Relaxed structures: Cmcm ScSi(001) on R-3c AlF3(01-12)

5 cells of ScSi(001) on 4 of AlF3(01-12), with [010] along [2-1-10]; the film is strained by +0.3% and −3.0% in the plane and +0.5% along its normal. The learned potential PET-MAD placed the film on the substrate, for up to three pairs of terminations. DFT then relaxed up to 6 Å on each side of the interface, with the rest of the substrate held and the rest of the film rigid, and the same atoms of each slab alone.

The interface (48 Al, 144 F, 35 Sc and 35 Si atoms), relaxed in r2SCAN+rVV10:
262
Lattice="-9.5902 0 0 -4.7951 -9.9938 0 0 0 48" pbc="T T F"
F -10.074 -8.872 7.049
F -5.279 -8.872 7.049
F -10.074 -3.875 7.049
F -5.279 -3.875 7.049
F -12.867 -7.946 8.43
F -8.072 -7.946 8.43
F -8.485 -5.492 8.375
F -3.69 -5.492 8.375
F -8.072 -2.949 8.43
F -3.277 -2.949 8.43
F -8.485 -0.495 8.375
F -3.69 -0.495 8.375
Al -9.556 -9.008 8.631
Al -4.761 -9.008 8.631
Al -9.556 -4.011 8.631
Al -4.761 -4.011 8.631
Al -11.992 -6.531 8.98
Al -7.197 -6.531 8.98
Al -7.197 -1.534 8.98
Al -2.402 -1.534 8.98
F -10.535 -7.511 9.142
F -5.74 -7.511 9.142
F -10.959 -5.115 9.093
F -6.164 -5.115 9.093
F -10.535 -2.514 9.142
F -5.74 -2.514 9.142
F -6.164 -0.118 9.093
F -1.369 -0.118 9.093
F -13.918 -9.11 10.485
F -9.123 -9.11 10.485
F -9.123 -4.113 10.485
F -4.327 -4.113 10.485
F -12.534 -6.604 10.624
F -7.738 -6.604 10.624
F -7.738 -1.607 10.624
F -2.943 -1.607 10.624
F -11.033 -8.183 11.926
F -6.238 -8.183 11.926
F -10.551 -5.69 11.922
F -5.755 -5.69 11.922
F -11.033 -3.186 11.926
F -6.238 -3.186 11.926
F -5.755 -0.693 11.922
F -0.96 -0.693 11.922
Al -9.583 -9.201 12.245
Al -4.788 -9.201 12.245
Al -9.583 -4.204 12.245
Al -4.788 -4.204 12.245
Al -11.983 -6.706 12.324
Al -7.188 -6.706 12.324
Al -7.188 -1.709 12.324
Al -2.393 -1.709 12.324
F -8.634 -7.721 12.642
F -3.839 -7.721 12.642
F -8.149 -5.223 12.642
F -3.354 -5.223 12.642
F -8.634 -2.724 12.642
F -3.839 -2.724 12.642
F -8.149 -0.226 12.642
F -3.354 -0.226 12.642
F -10.075 -9.302 14.021
F -5.28 -9.302 14.021
F -11.503 -6.803 14.021
F -6.708 -6.803 14.021
F -10.075 -4.305 14.021
F -5.28 -4.305 14.021
F -6.708 -1.806 14.021
F -1.913 -1.806 14.021
F -12.944 -8.384 15.4
F -8.149 -8.384 15.4
F -8.634 -5.886 15.4
F -3.839 -5.886 15.4
F -8.149 -3.387 15.4
F -3.354 -3.387 15.4
F -8.634 -0.888 15.4
F -3.839 -0.888 15.4
Al -9.59 -9.401 15.749
Al -4.795 -9.401 15.749
Al -11.988 -6.902 15.749
Al -7.193 -6.902 15.749
Al -9.59 -4.404 15.749
Al -4.795 -4.404 15.749
Al -7.193 -1.905 15.749
Al -2.398 -1.905 15.749
F -10.547 -7.919 16.099
F -5.752 -7.919 16.099
F -11.031 -5.42 16.099
F -6.236 -5.42 16.099
F -10.547 -2.922 16.099
F -5.752 -2.922 16.099
F -6.236 -0.424 16.099
F -1.441 -0.424 16.099
F -13.901 -9.499 17.478
F -9.106 -9.499 17.478
F -12.472 -7.001 17.478
F -7.677 -7.001 17.478
F -9.106 -4.503 17.478
F -4.311 -4.503 17.478
F -7.677 -2.004 17.478
F -2.882 -2.004 17.478
F -11.031 -8.582 18.857
F -6.236 -8.582 18.857
F -10.547 -6.083 18.857
F -5.752 -6.083 18.857
F -11.031 -3.585 18.857
F -6.236 -3.585 18.857
F -5.752 -1.086 18.857
F -0.957 -1.086 18.857
Al -9.59 -9.598 19.207
Al -4.795 -9.598 19.207
Al -11.988 -7.1 19.207
Al -7.193 -7.1 19.207
Al -9.59 -4.601 19.207
Al -4.795 -4.601 19.207
Al -7.193 -2.103 19.207
Al -2.398 -2.103 19.207
F -13.429 -8.117 19.556
F -8.634 -8.117 19.556
F -8.149 -5.618 19.556
F -3.354 -5.618 19.556
F -8.634 -3.12 19.556
F -3.839 -3.12 19.556
F -8.149 -0.621 19.556
F -3.354 -0.621 19.556
F -10.075 -9.697 20.935
F -5.28 -9.697 20.935
F -11.503 -7.199 20.935
F -6.708 -7.199 20.935
F -10.075 -4.7 20.935
F -5.28 -4.7 20.935
F -6.708 -2.202 20.935
F -1.913 -2.202 20.935
F -12.934 -8.785 22.324
F -8.146 -8.785 22.341
F -8.637 -6.291 22.333
F -3.848 -6.285 22.313
F -8.14 -3.782 22.3
F -3.355 -3.775 22.341
F -8.64 -1.288 22.317
F -3.844 -1.285 22.336
Al -4.797 -9.792 22.642
Al -9.593 -9.795 22.691
Al -11.988 -7.291 22.669
Al -7.189 -7.302 22.683
Al -9.589 -4.793 22.65
Al -4.801 -4.799 22.667
Al -7.191 -2.299 22.67
Al -2.393 -2.292 22.68
F -10.547 -8.308 23.026
F -5.733 -8.304 23.015
F -11.034 -5.805 23.009
F -6.242 -5.816 23.017
F -10.532 -3.301 23.005
F -5.752 -3.312 23.028
F -6.247 -0.812 23.025
F -1.441 -0.804 23.012
F -13.937 -9.901 24.372
F -9.121 -9.898 24.426
F -12.468 -7.384 24.402
F -7.609 -7.427 24.434
F -9.103 -4.87 24.362
F -4.341 -4.921 24.391
F -7.674 -2.388 24.408
F -2.822 -2.339 24.426
F -11.04 -8.986 25.806
F -10.567 -6.431 25.803
F -11.053 -4.003 25.754
F -6.288 -4.007 25.819
F -5.771 -1.441 25.831
F -5.756 -6.445 25.868
F -6.248 -8.989 26.012
F -0.981 -1.429 25.967
Al -14.361 -9.967 26.075
Al -12.009 -7.474 26.143
Al -9.597 -4.968 26.073
Al -4.805 -4.964 26.132
Al -9.592 -9.977 26.196
Al -7.229 -7.453 26.217
Al -7.228 -2.487 26.153
Al -2.43 -2.512 26.191
F -13.467 -8.502 26.429
F -8.19 -5.945 26.408
F -3.931 -3.467 26.372
F -8.672 -8.487 26.498
F -3.394 -5.976 26.508
F -8.71 -3.492 26.478
F -8.189 -0.973 26.484
F -3.374 -1.01 26.53
F -11.545 -7.633 27.782
F -2.048 -2.87 27.835
F -6.774 -2.56 27.8
F -6.868 -7.342 27.898
Si -4.493 -0.061 29.511
Si -9.305 -5.897 29.577
Si -4.504 -4.224 29.565
Sc -11.236 -3.884 29.644
Si -4.442 -8.16 29.75
Sc -11.234 -8.004 29.74
Sc -6.443 -6.237 29.652
Sc -6.446 -2.107 29.741
Si -9.251 -1.944 29.741
Sc -1.644 -0.05 29.833
Sc -8.601 -8.025 31.504
Si -10.676 -5.986 31.496
Si -5.881 -4.128 31.486
Sc -8.59 -4.029 31.547
Sc -3.806 -2.087 31.495
Si -5.852 -0.06 31.486
Si -5.882 -8.069 31.584
Sc -3.793 -6.085 31.552
Si -1.091 -2.041 31.579
Sc -8.567 -0.061 31.645
Sc -11.223 -8.04 33.381
Si -4.32 -8.049 33.449
Sc -6.452 -6.052 33.417
Si -9.128 -6.043 33.395
Sc -11.247 -4.052 33.418
Si -4.333 -4.07 33.391
Si -9.117 -2.068 33.446
Sc -6.429 -2.066 33.377
Si -4.319 -0.06 33.383
Sc -1.656 -0.057 33.434
Sc -8.58 -8.061 35.26
Si -5.897 -8.045 35.26
Sc -3.785 -6.063 35.26
Si -10.692 -6.046 35.26
Sc -8.58 -4.064 35.26
Si -5.897 -4.047 35.26
Sc -3.785 -2.065 35.26
Si -1.101 -2.048 35.26
Sc -8.58 -0.066 35.26
Si -5.897 -0.05 35.26
Sc -11.257 -8.05 37.081
Si -4.356 -8.054 37.076
Si -9.151 -6.056 37.076
Sc -6.462 -6.052 37.081
Sc -11.257 -4.053 37.081
Si -4.356 -4.057 37.076
Si -9.151 -2.058 37.076
Sc -6.462 -2.054 37.081
Si -4.356 -0.059 37.076
Sc -1.667 -0.055 37.081
Sc -8.597 -8.053 38.934
Si -5.891 -8.05 38.926
Si -10.686 -6.051 38.926
Sc -3.802 -6.055 38.934
Sc -8.597 -4.056 38.934
Si -5.891 -4.052 38.926
Sc -3.802 -2.057 38.934
Si -1.096 -2.053 38.926
Sc -8.597 -0.059 38.934
Si -5.891 -0.055 38.926
Sc -11.235 -8.051 40.721
Sc -6.44 -6.052 40.721
Sc -11.235 -4.053 40.721
Sc -6.44 -2.054 40.721
Sc -1.644 -0.056 40.721
Si -4.514 -8.052 40.837
Si -9.309 -6.053 40.837
Si -4.514 -4.054 40.837
Si -9.309 -2.055 40.837
Si -4.514 -0.057 40.837

The strained slab of Cmcm ScSi(001) alone (35 Sc and 35 Si atoms), relaxed in r2SCAN+rVV10:
70
Lattice="-9.5902 0 0 -4.7951 -9.9938 0 0 0 25.6" pbc="T T F"
Si -4.574 -8.059 7.156
Si -9.37 -6.06 7.156
Si -4.574 -4.061 7.156
Si -9.37 -2.063 7.156
Si -4.574 -0.064 7.156
Sc -11.299 -8.061 7.287
Sc -6.504 -6.062 7.287
Sc -11.299 -4.063 7.287
Sc -6.504 -2.064 7.287
Sc -1.709 -0.066 7.287
Sc -8.658 -8.062 9.073
Si -5.93 -8.062 9.072
Si -10.725 -6.063 9.072
Sc -3.862 -6.063 9.073
Sc -8.658 -4.064 9.073
Si -5.93 -4.064 9.072
Sc -3.862 -2.066 9.073
Si -1.135 -2.065 9.072
Sc -8.658 -0.067 9.073
Si -5.93 -0.067 9.072
Sc -11.3 -8.058 10.94
Sc -6.504 -6.059 10.94
Sc -11.299 -4.061 10.94
Sc -6.504 -2.062 10.94
Sc -1.709 -0.063 10.94
Si -4.39 -8.063 10.956
Si -9.185 -6.064 10.956
Si -4.39 -4.065 10.956
Si -9.185 -2.067 10.956
Si -4.39 -0.068 10.956
Sc -8.64 -8.069 12.801
Si -5.956 -8.052 12.802
Si -10.752 -6.053 12.802
Sc -3.845 -6.07 12.801
Sc -8.64 -4.071 12.801
Si -5.956 -4.055 12.802
Sc -3.845 -2.073 12.801
Si -1.161 -2.056 12.802
Sc -8.64 -0.074 12.801
Si -5.956 -0.057 12.802
Sc -11.317 -8.058 14.623
Si -4.416 -8.062 14.618
Si -9.211 -6.063 14.618
Sc -6.522 -6.059 14.623
Sc -11.317 -4.06 14.623
Si -4.416 -4.064 14.618
Si -9.211 -2.066 14.618
Sc -6.522 -2.062 14.623
Si -4.416 -0.067 14.618
Sc -1.727 -0.063 14.623
Sc -8.657 -8.061 16.476
Si -5.951 -8.057 16.468
Si -10.746 -6.058 16.468
Sc -3.862 -6.062 16.476
Sc -8.657 -4.064 16.476
Si -5.951 -4.06 16.468
Sc -3.862 -2.065 16.476
Si -1.156 -2.061 16.468
Sc -8.657 -0.066 16.476
Si -5.951 -0.062 16.468
Sc -11.294 -8.058 18.263
Sc -6.499 -6.059 18.263
Sc -11.294 -4.061 18.263
Sc -6.499 -2.062 18.263
Sc -1.704 -0.063 18.263
Si -4.574 -8.059 18.379
Si -9.369 -6.06 18.379
Si -4.574 -4.061 18.379
Si -9.369 -2.063 18.379
Si -4.574 -0.064 18.379
